Relaxed structures: amorphous SiO2/HfO2 with an oxide layer of 50% Nd and 50% Sr

Each slab has the added oxide between SiO2 below and HfO2 above. Learned potentials melted, quenched and relaxed it. DFT then relaxed only its middle, for up to 12 steps.

A slab (Hf24Nd4O106Si24Sr4), relaxed in r2SCAN:
162
Lattice="10.5 0 0 0 10.5 0 0 0 29" pbc="T T F"
O 7.79 6.24 5.138
O 10.41 6.859 5.128
O 4.939 6.402 5.19
O 6.233 4.165 5.363
O 9.533 4.225 5.468
O 2.525 7.428 5.513
O 0.733 9.463 5.499
O 2.498 0.951 5.678
Si 6.339 5.727 5.693
Si 9.263 5.832 5.721
O 10.414 1.648 5.785
O 7.831 2.153 5.76
Si 0.988 7.881 5.848
O 5.089 1.95 5.922
Si 1.001 0.464 6.126
Si 6.422 2.822 6.231
Si 9.294 2.764 6.194
Si 3.802 6.824 6.305
Si 3.625 1.691 6.59
O 2.949 3.075 7.076
O 3.467 5.588 7.338
O 6.349 5.993 7.3
O 9.305 6.053 7.345
O 4.55 7.909 7.27
O 0.857 7.606 7.451
O 0.977 0.293 7.732
O 1.061 4.887 7.688
O 3.947 0.714 7.823
O 9.174 3.035 7.818
O 6.599 3.22 7.818
O 7.126 8.416 7.775
Si 2.572 4.368 7.951
Si 5.906 7.375 8.005
Si 0.24 6.236 8.081
O 9.079 9.995 8.463
O 6.504 0.295 8.568
Si 7.905 3.385 8.795
Si 7.565 9.588 8.794
Si 4.928 0.38 9.044
Si 0.088 10.338 9.023
O 2.948 4.206 9.535
O 7.935 4.833 9.517
O 5.747 7.075 9.577
O 0.43 6.516 9.655
O 4.702 9.408 9.683
O 0.62 9.083 9.892
O 7.68 2.298 9.986
O 10.389 1.051 10.09
O 4.526 1.387 10.215
O 7.251 9.076 10.363
Si 5.695 8.416 10.463
Si 1.074 7.675 10.646
O 2.689 7.7 10.852
O 9.858 4.327 11.058
Si 3.261 4.446 11.127
Si 8.374 5.021 11.083
O 4.16 5.731 11.515
Si 7.415 2.385 11.581
Si 10.248 1.216 11.703
Si 4.475 1.649 11.831
O 8.18 6.415 11.794
O 3.991 3.213 11.853
O 1.855 4.744 11.904
O 5.177 8.104 11.928
O 7.466 3.953 11.989
Si 3.749 7.229 12.028
O 0.405 7.466 12.072
O 6.117 1.638 12.167
O 8.692 1.566 12.211
O 0.724 2.401 12.193
Si 0.433 4.013 12.228
Nd 8.908 8.573 12.175
O 0.028 10.372 12.496
O 3.663 0.776 12.862
O 3.345 7.428 13.54
O 10.427 4.513 13.633
O 7.851 9.068 13.985
Nd 1.579 10.329 14.306
Nd 1.433 6.249 14.44
Sr 8.096 4.906 14.461
Nd 8.002 1.018 14.794
O 6.926 2.928 14.818
O 0.816 8.371 14.791
Sr 5.524 8.37 15.168
Sr 4.588 2.643 15.372
O 3.032 5.239 15.718
O 10.129 0.421 15.755
O 9.925 5.928 15.82
Sr 9.187 8.187 15.764
O 6.31 0.12 15.865
O 2.851 0.822 15.918
O 7.016 6.543 16.003
O 8.196 1.579 17.465
O 4.903 4.214 17.493
O 1.402 6.822 17.536
O 4.702 6.81 17.504
O 4.849 1.569 17.644
O 1.287 4.191 17.566
O 8.288 4.524 17.629
Hf 3.061 5.567 17.642
Hf 6.428 5.627 17.65
O 4.748 9.451 17.594
O 8.292 9.505 17.597
Hf 9.918 0.32 17.734
Hf 10.221 5.489 17.675
O 1.277 9.778 17.716
Hf 3.179 0.278 17.76
Hf 6.503 0.382 17.853
O 9.775 7.163 18.759
O 10.222 1.912 18.913
O 2.824 1.821 19.026
Hf 8.266 3.051 19.046
O 6.694 7.092 19.036
Hf 4.843 3 19.125
Hf 4.731 8.133 19.127
Hf 1.339 8.244 19.071
Hf 1.324 3.11 19.221
Hf 8.253 8.355 19.253
O 6.594 1.88 19.374
O 3.023 7.083 19.369
O 3.105 4.348 19.541
O 6.514 4.372 19.56
O 10.045 4.377 19.608
O 3.063 9.565 19.586
O 6.515 9.619 19.588
O 9.999 9.618 19.609
O 1.292 3.212 21.252
O 4.79 3.211 21.252
O 8.291 3.211 21.254
O 1.289 8.461 21.254
O 4.792 8.461 21.256
O 8.291 8.461 21.256
O 1.292 0.487 21.448
O 4.794 0.486 21.448
O 1.295 5.737 21.446
O 4.791 5.736 21.449
O 8.291 0.485 21.453
O 8.292 5.735 21.452
Hf 3.042 4.622 21.737
Hf 6.54 4.623 21.737
Hf 10.043 4.623 21.737
Hf 3.042 9.873 21.737
Hf 6.542 9.872 21.742
Hf 10.042 9.872 21.74
Hf 1.293 1.959 22.835
Hf 4.793 1.957 22.836
Hf 8.292 1.958 22.837
Hf 1.294 7.207 22.836
Hf 4.791 7.207 22.838
Hf 8.293 7.207 22.838
O 6.538 3.249 23.208
O 10.043 3.249 23.207
O 3.042 3.25 23.209
O 3.038 8.501 23.207
O 6.541 8.5 23.213
O 10.042 8.497 23.21
O 3.043 0.81 23.262
O 6.541 0.81 23.267
O 10.043 0.81 23.263
O 3.043 6.059 23.265
O 6.54 6.06 23.262
O 10.045 6.057 23.262

A slab (Hf24Nd4O106Si24Sr4), relaxed in r2SCAN:
162
Lattice="10.5 0 0 0 10.5 0 0 0 29" pbc="T T F"
O 7.074 5.351 5.12
O 8.519 3.264 5.191
O 4.987 6.878 5.28
O 9.658 9.838 5.312
O 0.181 1.954 5.459
O 0.359 4.674 5.472
O 2.232 6.563 5.55
O 10.15 7.222 5.483
O 5.812 2.971 5.558
O 3.707 4.437 5.595
O 7.643 7.976 5.561
Si 7.146 3.866 5.789
Si 6.57 6.749 5.77
Si 9.993 3.36 5.883
Si 3.713 6.039 5.943
Si 9.18 8.419 5.987
Si 0.029 0.477 6.111
Si 0.732 6.16 6.051
O 3.584 1.677 6.203
Si 4.358 3.107 6.292
O 1.559 10.446 6.319
Si 2.772 0.63 7.162
O 7.267 3.893 7.413
O 6.54 6.491 7.359
O 9.819 3.483 7.494
O 3.912 6.239 7.547
O 9.779 0.637 7.556
O 9.44 8.628 7.606
O 0.684 6.24 7.681
O 3.672 9.899 7.763
O 4.418 3.445 7.862
O 2.139 1.494 8.39
Si 8.556 4.02 8.368
Si 5.299 6.483 8.371
Si 9.726 9.904 8.632
O 8.817 5.601 8.691
Si 4.744 9.474 8.941
O 6.263 10.057 8.929
O 5 7.897 9.049
Si 10.374 6.014 9.079
O 0.664 9.668 9.318
Si 4.542 3.76 9.438
O 5.21 5.294 9.492
O 8.649 10.35 9.714
O 8.598 3.217 9.77
Si 2.101 2.103 9.892
O 2.962 3.481 9.966
O 0.256 7.238 10.066
O 0.528 2.282 10.227
O 5.436 2.774 10.244
O 0.241 4.808 10.157
Si 7.207 9.841 10.268
O 4.249 9.927 10.397
Si 10.001 3.417 10.633
Si 0.728 8.687 10.589
O 7.499 8.282 10.699
O 2.449 1.065 11.124
O 2.168 8.782 11.301
Si 3.12 10.129 11.492
O 6.738 0.123 11.582
Sr 7.09 2.502 11.678
O 10.193 9.164 11.679
O 9.544 3.477 12.165
Si 7.795 7.725 12.196
O 8.801 6.519 12.336
O 6.289 7.511 12.847
Nd 0.22 5.384 13.008
O 3.537 10.186 13.042
Si 9.866 9.596 13.194
O 8.28 8.989 13.264
O 10.251 0.599 13.527
O 2.52 5.96 13.588
O 3.719 3.38 13.761
Nd 5.956 10.126 13.856
O 6.78 1.802 13.983
Si 3.594 4.929 14.216
O 5.22 5.456 14.188
O 0.05 8.529 14.196
Nd 2.112 1.569 14.294
Si 5.932 6.94 14.35
O 0.809 3.419 14.6
Sr 9.106 2.387 14.671
Sr 2.548 8.329 14.72
O 10.166 6.157 14.975
O 4.971 8.062 14.951
O 7.331 6.748 15.155
Nd 5.564 3.004 15.359
Hf 9.092 7.738 15.441
O 4.29 0.912 15.495
O 7.474 9.694 15.714
O 1.486 10.322 15.743
O 7.656 3.994 15.907
O 3.408 4.794 15.883
Sr 0.97 5.025 16.527
O 9.731 8.969 17.017
O 2.473 6.992 17.222
O 9.362 1.197 17.331
O 6.142 1.547 17.292
O 2.319 1.726 17.309
Hf 7.435 5.305 17.302
O 9.081 6.514 17.265
Hf 4.1 0.501 17.424
O 5.863 6.707 17.419
Hf 0.717 10.478 17.506
Hf 7.563 10.451 17.454
Hf 4.051 5.709 17.588
O 5.543 4.185 17.698
O 5.535 9.628 17.988
O 2.734 9.676 18.083
O 0.385 3.663 18.421
O 7.885 3.843 18.729
O 3.036 4.466 18.681
Hf 9.454 7.778 18.847
Hf 9.401 2.495 18.944
Hf 6.1 2.7 18.946
O 7.823 9.067 18.886
Hf 2.153 2.774 18.968
Hf 2.184 7.921 18.971
Hf 6.059 7.945 18.975
O 0.523 9.122 19.08
O 4.2 1.68 19.245
O 0.614 1.312 19.437
O 7.613 1.343 19.437
O 0.621 6.623 19.421
O 7.611 6.6 19.434
O 4.13 6.998 19.378
O 2.376 2.582 21.071
O 5.881 2.579 21.071
O 9.378 2.582 21.074
O 2.375 7.833 21.073
O 5.88 7.829 21.068
O 9.381 7.83 21.068
O 2.378 0.055 21.27
O 5.88 0.051 21.264
O 9.378 0.053 21.265
O 2.379 5.303 21.267
O 5.879 5.302 21.261
O 9.38 5.302 21.27
Hf 0.627 1.169 21.556
Hf 4.129 1.167 21.553
Hf 7.629 1.169 21.555
Hf 0.629 6.418 21.556
Hf 4.129 6.417 21.552
Hf 7.63 6.416 21.551
Hf 2.379 3.83 22.657
Hf 5.879 3.831 22.654
Hf 9.378 3.831 22.66
Hf 2.378 9.081 22.658
Hf 5.879 9.079 22.654
Hf 9.378 9.08 22.654
O 0.628 2.536 23.031
O 4.128 2.534 23.025
O 7.629 2.536 23.03
O 0.626 7.786 23.031
O 4.131 7.783 23.026
O 7.63 7.785 23.024
O 0.629 4.979 23.084
O 4.13 4.976 23.079
O 7.625 4.979 23.081
O 0.626 10.228 23.082
O 4.13 10.226 23.08
O 7.627 10.227 23.081

A slab (Hf24Nd4O106Si24Sr4), relaxed in r2SCAN:
162
Lattice="10.5 0 0 0 10.5 0 0 0 29" pbc="T T F"
O 1.726 0.815 5.157
O 8.563 4.352 5.211
O 8.873 7.211 5.29
O 9.904 9.843 5.278
O 4.494 1.259 5.356
O 7.326 1.817 5.481
O 9.898 2.016 5.515
O 2.766 3.223 5.538
Si 0.227 0.651 5.819
Si 2.967 1.622 5.849
O 5.592 3.574 5.762
O 6.58 5.995 5.819
Si 8.563 2.838 5.896
Si 8.208 5.837 5.867
Si 5.797 2.002 6.024
O 1.761 5.754 6.043
Si 9.53 8.482 6.106
Si 2.728 4.519 6.492
Si 5.654 4.928 6.628
O 0.451 7.987 6.66
O 4.114 5.325 6.753
Si 1.43 6.865 7.194
O 8.553 8.902 7.319
O 0.432 0.506 7.435
O 2.876 1.287 7.444
O 8.64 5.703 7.438
O 8.455 3.114 7.51
O 5.712 1.647 7.595
O 2.737 7.598 7.824
O 2.188 3.916 7.907
O 6.353 4.644 8.074
Si 7.969 4.474 8.284
Si 1.719 0.686 8.419
O 0.811 6.047 8.446
O 6.681 10.021 8.737
Si 8.082 9.222 8.817
Si 5.934 0.897 9.031
O 1.748 9.788 9.186
Nd 4.26 4.259 9.536
Si 2.64 7.193 9.458
O 4.442 0.599 9.568
O 7.816 7.845 9.645
O 1.98 1.678 9.749
Sr 0.69 4.12 9.691
O 9.135 10.112 9.655
O 8.524 4.458 9.766
O 4.052 7.829 9.989
O 6.703 1.825 10.126
O 2.659 5.679 10.098
Si 3.338 1.133 10.602
O 5.327 5.678 10.725
O 1.585 7.887 10.651
Si 1.633 9.505 10.789
O 3.993 2.501 11.184
Si 4.759 7.097 11.302
Si 7.569 7.658 11.259
Si 9.248 10.11 11.279
Si 8.548 4.692 11.436
O 2.842 10.367 11.484
O 0.335 10.02 11.586
O 7.947 6.167 11.733
O 6.071 8.02 11.683
Si 7.198 1.86 11.765
O 8.622 0.975 11.858
O 7.662 3.429 11.949
O 10.079 4.704 11.884
O 8.578 8.776 11.943
O 2.41 4.114 12.356
O 3.724 7.039 12.512
Nd 1.68 6.183 12.58
Si 3.672 3.196 12.718
O 6.152 1.215 12.758
O 4.982 3.872 13.269
O 3.216 1.85 13.496
O 0.468 1.71 13.95
Si 1.939 1.7 14.555
O 0.608 6.137 14.617
Nd 5.044 0.377 14.748
Sr 9.28 0.387 14.903
O 7.633 3.188 15.031
Sr 9.916 3.968 14.956
Hf 5.87 4.06 15.105
O 5.17 6.053 15.197
O 2.553 0.409 15.336
O 0.124 9.047 15.431
O 7.183 9.793 15.407
O 4.241 8.729 15.538
O 1.954 2.977 15.574
O 5.064 2.419 15.721
O 8.372 6.208 15.762
Hf 10.085 7.257 15.813
Si 4.735 7.302 16.058
Nd 2.105 9.464 16.976
O 0.504 0.986 17.239
O 3.546 6.944 17.181
O 6.045 4.503 17.293
O 5.96 7.528 17.262
Hf 7.155 9.343 17.271
O 5.68 0.236 17.362
Sr 7.221 2.248 17.381
O 8.716 4.16 17.436
O 0.831 7.203 17.443
Hf 1.925 2.449 17.505
O 0.798 4.253 17.562
Hf 7.633 5.844 17.607
O 8.677 7.875 17.727
O 8.532 0.134 17.835
O 3.33 3.899 18
O 3.112 0.999 18.142
Hf 2.222 5.646 18.073
O 3.575 9.105 18.935
Hf 10.03 0.765 19.007
Hf 4.987 4.246 19.04
Hf 4.717 0.366 19.064
Hf 9.881 4.032 19.061
Hf 10.115 7.498 19.108
Hf 4.784 7.553 19.097
O 8.838 2.347 19.326
O 8.887 5.856 19.273
O 5.666 2.344 19.421
O 0.472 9.367 19.389
O 0.925 2.402 19.473
O 3.632 5.896 19.507
O 6.211 5.902 19.488
O 6.144 9.224 19.501
O 0.919 5.894 19.603
O 4.932 0.601 21.193
O 10.183 0.6 21.187
O 4.936 4.1 21.192
O 10.186 4.1 21.186
O 4.933 7.603 21.192
O 10.184 7.602 21.187
O 2.211 0.601 21.387
O 7.46 0.602 21.39
O 2.215 4.101 21.386
O 7.463 4.102 21.389
O 2.212 7.601 21.386
O 7.461 7.604 21.39
Hf 1.1 2.352 21.67
Hf 6.35 2.352 21.678
Hf 1.101 5.849 21.671
Hf 6.351 5.852 21.676
Hf 1.099 9.351 21.671
Hf 6.348 9.352 21.679
Hf 3.683 0.601 22.777
Hf 8.937 0.601 22.774
Hf 3.686 4.1 22.776
Hf 8.938 4.101 22.774
Hf 3.684 7.6 22.776
Hf 8.937 7.602 22.774
O 4.981 2.351 23.149
O 10.232 2.352 23.142
O 10.232 5.849 23.142
O 4.981 5.85 23.146
O 10.232 9.352 23.145
O 2.539 2.352 23.199
O 7.791 2.352 23.202
O 2.54 5.851 23.2
O 7.793 5.854 23.201
O 2.539 9.351 23.198
O 4.98 9.351 23.151
O 7.792 9.353 23.203

A slab (Hf24Nd4O106Si24Sr4), relaxed in r2SCAN:
162
Lattice="10.5 0 0 0 10.5 0 0 0 29" pbc="T T F"
O 9.453 1.031 5.148
O 0.976 9.902 5.14
O 2.692 1.472 5.161
O 9.105 8.671 5.347
O 3.424 9.337 5.333
O 3.265 4.152 5.383
O 4.354 6.725 5.406
O 8.498 3.562 5.53
Si 9.963 10.041 5.66
O 0.69 3.065 5.778
O 5.934 4.643 5.818
Si 2.359 10.477 5.755
Si 9.647 2.476 5.943
Si 2.338 2.895 5.911
O 8.193 6.123 5.874
Si 4.397 5.188 6.021
Si 4.208 8.184 6.153
Si 7.524 4.675 6.258
O 5.645 8.907 6.432
Si 8.807 7.499 6.48
O 10.143 7.243 7.343
O 9.979 10.101 7.282
O 2.252 0.192 7.387
O 9.347 2.107 7.506
O 2.799 2.696 7.467
O 3.351 7.867 7.506
O 7.481 0.161 7.634
O 3.961 5.355 7.59
O 7.769 8.031 7.587
Si 6.704 9.219 7.617
O 7.533 4.379 7.845
Si 9.003 0.622 8.063
Si 2.952 1.328 8.332
Si 3.072 6.487 8.342
O 1.5 6.109 8.475
O 4.458 0.77 8.596
Si 0.065 6.755 8.831
O 6.038 9.344 9.102
Si 8.201 4.705 9.249
O 9.599 5.465 9.213
O 1.868 1.457 9.53
O 9.126 0.46 9.651
Si 5.432 0.187 9.837
O 3.624 6.597 9.877
O 8.333 3.295 10.01
O 0.112 7.753 10.046
O 7.115 5.628 10.067
O 6.351 1.509 10.233
Si 1.293 1.681 10.993
Si 7.386 2.476 11.026
O 4.876 10.096 11.218
Si 9.218 0.221 11.258
O 3.185 4.388 11.424
Si 3.551 5.968 11.367
O 0.41 0.361 11.455
O 0.303 2.867 11.483
Si 6.633 5.378 11.574
O 2.674 1.909 11.834
O 8.375 1.516 11.903
O 6.65 3.725 11.881
O 5.13 5.984 11.914
O 8.591 9.412 11.907
Sr 2.766 9.501 12.024
Sr 9.702 7.291 12.129
O 2.597 6.837 12.324
Si 3.04 3.307 12.648
O 7.482 6.179 12.672
Sr 6.264 8.697 12.922
Si 0.242 3.032 13.113
O 1.672 3.715 13.48
O 9.498 3.979 13.473
O 4.266 3.292 13.668
O 0.876 9.242 13.77
O 2.646 0.677 14.036
O 0.13 1.599 14.022
O 3.943 8.614 14.058
Si 1.186 0.208 14.399
Nd 6.05 4.892 14.495
O 10.343 6.254 14.485
Nd 1.917 7.277 14.517
Si 9.584 4.89 14.876
O 5.84 7.029 15.278
Nd 4.283 1.606 15.507
O 8.122 5.072 15.501
O 6.069 10.129 15.578
O 10.38 3.871 15.873
Hf 4.648 8.578 15.906
O 0.758 0.217 15.975
O 6.059 3.177 15.951
Hf 10.182 1.963 16.22
O 2.523 2.68 16.478
O 3.08 7.209 16.46
O 8.295 1.609 16.621
O 3.389 10.131 16.563
Sr 7.548 6.855 17.066
O 8.527 8.992 17.252
Hf 7.189 10.336 17.312
Hf 7.098 3.127 17.686
O 0.856 8.535 17.766
O 5.797 8.738 17.841
O 6.308 4.958 17.935
Hf 1.917 10.304 17.887
O 5.877 1.514 17.99
O 0.517 1.686 18.012
O 1.299 5.099 18.13
Hf 2.17 3.163 18.302
Hf 2.161 7.079 18.314
O 8.979 3.378 18.818
O 3.042 1.271 18.859
O 9.059 6.423 18.866
O 3.079 8.912 18.912
O 8.457 0.358 19.111
O 3.893 3.648 19.181
O 3.906 6.553 19.201
Nd 9.623 8.653 19.359
Hf 10.274 5.102 19.508
Hf 5.277 5.135 19.571
Hf 4.9 8.465 19.605
Hf 9.829 1.613 19.742
Hf 4.801 1.693 19.686
O 0.655 10.476 19.922
O 6.273 3.249 19.97
O 0.855 3.27 20.037
O 0.936 6.829 20.015
O 6.263 6.918 20.039
O 5.592 10.346 20.076
O 2.75 1.611 21.615
O 8.001 1.61 21.616
O 2.75 5.105 21.613
O 7.999 5.107 21.618
O 2.748 8.61 21.61
O 7.997 8.608 21.615
O 0.222 1.614 21.811
O 5.472 1.606 21.804
O 0.22 5.109 21.809
O 5.471 5.103 21.809
O 0.22 8.61 21.811
O 5.47 8.604 21.807
Hf 1.339 3.361 22.099
Hf 6.589 3.355 22.098
Hf 1.334 6.859 22.094
Hf 6.585 6.855 22.098
Hf 1.336 10.361 22.097
Hf 6.587 10.356 22.097
Hf 4.004 1.605 23.198
Hf 9.252 1.61 23.202
Hf 4.001 5.102 23.198
Hf 9.252 5.107 23.202
Hf 3.998 8.604 23.196
Hf 9.249 8.608 23.201
O 2.709 3.359 23.574
O 5.151 3.352 23.623
O 7.958 3.358 23.574
O 10.401 3.361 23.627
O 2.704 6.86 23.566
O 5.146 6.853 23.622
O 7.954 6.861 23.573
O 10.397 6.857 23.623
O 2.706 10.356 23.57
O 5.148 10.355 23.62
O 7.955 10.359 23.573
O 10.397 10.36 23.622

A slab (Hf24Nd4O106Si24Sr4), relaxed in r2SCAN:
162
Lattice="10.5 0 0 0 10.5 0 0 0 29" pbc="T T F"
O 9.097 1.572 5.07
O 8.231 4.339 5.159
O 7.171 6.848 5.16
O 8.261 9.441 5.216
O 0.413 10.182 5.459
Si 9.341 0.075 5.721
O 5.529 4.785 5.831
Si 7.1 5.345 5.841
Si 7.196 8.347 5.848
O 3.192 10.084 5.811
Si 8.939 3.014 5.862
O 5.653 8.899 5.866
O 5.599 0.946 6.045
O 2.897 3.779 6.283
O 10.487 3.394 6.373
Si 4.717 10.113 6.431
Si 1.708 10.411 6.443
O 1.726 1.472 6.882
O 7.702 2.66 6.886
Si 1.526 3.075 6.947
Si 4.393 4.19 6.889
Si 6.295 1.896 7.183
O 9.164 0.213 7.339
O 7.541 5.536 7.4
O 7.702 8.119 7.378
O 5.116 2.912 7.585
O 1.435 9.415 7.699
O 4.487 10.1 8.04
O 4.138 5.215 8.122
Si 7.386 6.855 8.344
O 6.744 0.899 8.374
O 1.603 3.578 8.48
Si 8.28 0.438 8.659
O 5.848 6.997 8.843
O 1.625 7.296 9.23
Si 1.611 8.952 9.268
O 8.985 1.711 9.392
Si 4.982 5.732 9.434
Si 4.548 10.076 9.621
O 8.055 7.206 9.801
O 8.166 9.755 9.762
O 3.104 9.37 9.964
Si 1.672 3.413 10.065
O 5.699 9.106 10.248
O 6.015 4.962 10.345
O 0.507 9.439 10.287
O 4.746 0.997 10.35
O 3.748 6.284 10.379
Si 2.11 6.378 10.469
Si 7.281 8.616 10.478
O 3.133 2.991 10.567
O 1.417 4.923 10.605
O 0.581 2.455 10.734
Si 9.43 2.483 10.743
O 8.998 4.005 10.952
Si 4.063 1.993 11.438
Nd 7.716 5.555 11.914
O 1.841 7.004 11.917
O 8.938 1.612 12.016
Sr 4.134 8.063 12.043
O 7.276 8.198 12.012
O 5.038 2.919 12.314
O 3.173 1.041 12.369
Nd 0.235 8.697 12.42
O 9.582 6.481 12.969
Sr 0.796 4.903 13.294
O 2.43 9.151 13.315
O 6.848 0.723 13.371
Si 8.061 1.746 13.375
O 0.839 0.631 13.477
O 7.369 3.268 13.47
Si 2.442 0.251 13.578
O 5.724 5.152 13.618
Si 5.719 3.468 13.697
O 5.143 7.65 14.09
O 9.239 8.909 14.187
Nd 6.953 9.271 14.376
O 9.104 1.517 14.606
Si 5.84 6.354 14.782
Si 0.176 1.143 14.937
O 7.436 6.679 14.904
O 3.163 0.485 14.972
O 4.995 3.003 15.008
Hf 9.427 7.194 15.087
O 0.653 6.263 15.18
O 0.99 2.481 15.359
Sr 3.357 8.619 15.755
O 0.396 10.356 15.887
O 5.161 6.109 16.198
O 5.632 9.397 16.222
Nd 3.185 2.359 16.335
O 9.692 8.021 16.922
Sr 0.608 5.945 17.676
O 1.908 8.168 17.764
Hf 0.306 9.583 17.757
O 4.535 1.013 17.876
O 1.985 3.85 17.878
O 9.745 4.006 17.93
O 1.874 0.908 17.951
O 9.787 0.885 18.019
O 4.554 4.07 17.974
O 7.05 4.21 18.05
O 7.08 0.881 18.069
Hf 5.805 5.841 18.146
O 6.729 7.745 18.109
Hf 5.871 9.733 18.129
Hf 0.417 2.504 18.461
Hf 5.806 2.54 18.545
O 4.16 6.285 19.16
O 4.198 9.343 19.203
O 9.458 9.318 19.339
O 9.38 6.168 19.416
Hf 3.113 0.734 19.515
Hf 3.114 4.263 19.497
Hf 8.495 4.313 19.508
Hf 8.459 0.739 19.57
Hf 8.189 7.728 19.565
Hf 2.817 7.821 19.562
O 4.286 2.497 19.905
O 1.77 2.528 20.04
O 9.554 2.51 19.967
O 1.809 5.998 19.959
O 6.9 5.952 20.002
O 1.745 9.595 20.014
O 6.995 9.597 20
O 7.061 2.518 20.07
O 2.91 0.776 21.664
O 8.162 0.783 21.671
O 2.912 4.28 21.665
O 8.162 4.274 21.671
O 2.912 7.778 21.669
O 8.161 7.778 21.67
O 0.383 0.777 21.859
O 5.634 0.779 21.86
O 0.384 4.279 21.862
O 5.634 4.277 21.863
O 0.383 7.779 21.863
O 5.635 7.777 21.864
Hf 1.498 2.529 22.146
Hf 1.499 9.528 22.15
Hf 6.752 2.528 22.156
Hf 1.5 6.029 22.151
Hf 6.749 6.027 22.153
Hf 6.749 9.529 22.151
Hf 4.162 0.776 23.249
Hf 9.415 0.778 23.254
Hf 4.162 4.276 23.252
Hf 9.415 4.277 23.255
Hf 4.163 7.777 23.253
Hf 9.414 7.777 23.253
O 2.868 2.529 23.619
O 8.119 2.531 23.633
O 2.868 6.028 23.626
O 8.119 6.029 23.626
O 2.869 9.532 23.624
O 8.119 9.531 23.624
O 0.063 2.527 23.675
O 5.31 2.526 23.678
O 0.061 6.028 23.677
O 5.31 6.026 23.678
O 0.061 9.528 23.677
O 5.309 9.527 23.675

A slab (Hf24Nd4O106Si24Sr4), relaxed in r2SCAN:
162
Lattice="10.5 0 0 0 10.5 0 0 0 30" pbc="T T F"
O 8.393 4.509 5.481
O 8.244 7.063 5.471
O 7.973 9.884 5.555
O 0.347 5.81 5.692
O 7.394 2.097 5.823
O 5.726 4.216 5.956
O 3.001 4.612 5.985
Si 9.213 5.822 6.007
O 9.852 1.128 6.159
Si 8.248 0.815 6.331
Si 7.237 3.66 6.259
Si 8.273 8.459 6.312
O 0.649 3.451 6.402
Si 1.443 4.853 6.495
O 4.195 2.248 6.592
Si 4.308 3.884 6.679
O 9.821 8.393 6.749
Si 0.405 1.994 7.039
O 1.873 1.411 7.29
O 9.158 5.789 7.634
O 1.326 9.439 7.559
Si 3.43 1.327 7.679
O 7.431 8.527 7.727
O 3.8 10.243 7.784
O 7.784 0.582 7.885
O 7.485 3.846 7.872
O 1.698 5.361 8.026
Si 0.031 8.687 8.151
O 4.382 4.26 8.283
O 3.086 7.684 8.346
O 10.147 2.132 8.434
Si 2.68 9.255 8.407
Si 8.338 4.94 8.73
Si 7.905 9.722 8.766
Si 1.965 6.646 8.965
O 0.535 7.417 9.022
O 9.495 9.501 9.096
O 3.798 1.893 9.151
Si 4.314 3.349 9.642
O 7.445 5.984 9.587
O 9.335 4.222 9.778
Si 9.956 2.705 9.903
O 2.515 9.671 9.965
O 7.035 9.658 10.131
O 5.754 3.298 10.404
O 8.769 1.772 10.524
O 2.11 6.2 10.507
O 0.784 2.578 10.723
O 3.299 3.95 10.732
O 5.525 6.996 11.023
Si 7.01 6.329 11.085
Si 2.533 5.066 11.611
Si 7.45 9.233 11.633
Si 2.724 9.901 11.569
O 7.95 7.631 11.652
Si 6.196 3.49 11.966
O 7.045 4.961 11.996
O 3.454 0.748 12.071
Si 8.561 1.459 12.082
O 3.593 8.588 12.089
O 8.607 10.264 12.164
Si 4.511 7.302 12.254
O 1.269 9.968 12.26
O 7.087 2.137 12.416
O 3.591 5.993 12.502
Nd 1.483 1.979 12.712
O 1.538 4.435 12.677
O 6.334 9.427 12.78
O 5.034 3.469 13.036
Sr 10.306 8.352 13.008
O 9.619 2.056 13.091
O 5.432 7.289 13.621
Sr 5.074 1.078 13.883
Si 6.302 8.565 14.255
Sr 4.438 5.155 14.662
O 7.809 8.197 14.749
Sr 9.928 3.919 14.796
O 0.861 1.979 15.149
O 0.124 9.163 15.17
O 5.455 9.532 15.178
O 10.251 6.473 15.605
O 2.271 4.737 15.732
O 2.772 0.39 15.789
O 5.075 2.515 15.896
O 6.544 4.784 16.035
Hf 0.787 0.265 16.2
O 4.821 7.002 16.244
Hf 9.207 8.046 16.31
Nd 2.818 2.706 16.741
Nd 3.669 8.926 16.659
Si 5.954 3.481 16.833
Hf 1.097 5.653 16.991
O 10.348 4.046 17.155
O 9.447 9.932 17.256
Hf 5.972 6.177 17.517
O 7.689 7.234 17.527
O 7.138 2.986 17.782
O 4.794 4.267 17.751
O 2.259 7.168 17.759
O 0.998 1.608 17.905
O 1.663 9.634 17.888
O 10.194 7.178 18.241
O 1.935 4.34 18.544
O 6.968 0.385 18.561
O 4.372 9.581 18.675
O 3.744 1.657 18.925
Hf 0.196 3.303 19.041
O 4.77 6.689 19.148
Hf 8.834 10.464 19.057
Hf 1.215 8.07 19.23
O 6.919 5.415 19.349
Hf 2.059 0.624 19.367
O 9.104 2.064 19.436
O 9.41 4.816 19.543
Hf 8.521 6.76 19.475
Hf 7.683 3.546 19.607
Hf 5.454 0.622 19.654
Nd 3.756 4.635 19.843
O 8.404 8.725 19.795
O 0.246 9.996 20.002
Hf 4.236 8.242 20.199
O 6.13 2.48 20.35
O 1.411 2.225 20.431
O 2.376 6.631 20.476
O 2.499 9.331 20.479
O 5.806 9.415 20.716
O 0.016 7.66 21.429
O 8.065 6.677 21.475
O 9.959 3.71 21.886
O 4.764 4.136 21.957
Hf 0.689 9.666 22.031
O 4.781 0.756 22.116
O 7.394 0.754 22.066
O 10.101 0.859 22.094
O 7.292 4.201 22.075
O 4.831 7.606 22.081
O 2.01 4.229 22.299
Hf 1.34 6.225 22.282
Hf 6.271 2.482 22.452
Hf 6.377 6.016 22.482
O 2.081 0.57 22.624
Hf 0.939 2.427 22.559
O 2.103 8.173 22.829
Hf 6.178 9.695 22.795
Hf 8.952 7.437 23.154
O 6.977 7.964 23.284
Hf 8.864 4.129 23.477
O 10.256 5.862 23.49
Hf 8.731 0.816 23.63
Hf 3.557 4.231 23.602
O 9.691 9.337 23.593
Hf 3.797 7.578 23.739
Hf 3.657 0.952 23.763
O 4.904 2.553 23.992
O 7.625 2.568 23.96
O 4.982 5.844 24.001
O 7.826 5.803 23.98
O 2.528 5.987 24.043
O 10.1 2.486 24.112
O 2.426 2.562 24.164
O 4.358 9.533 24.187
O 7.115 10.373 24.37
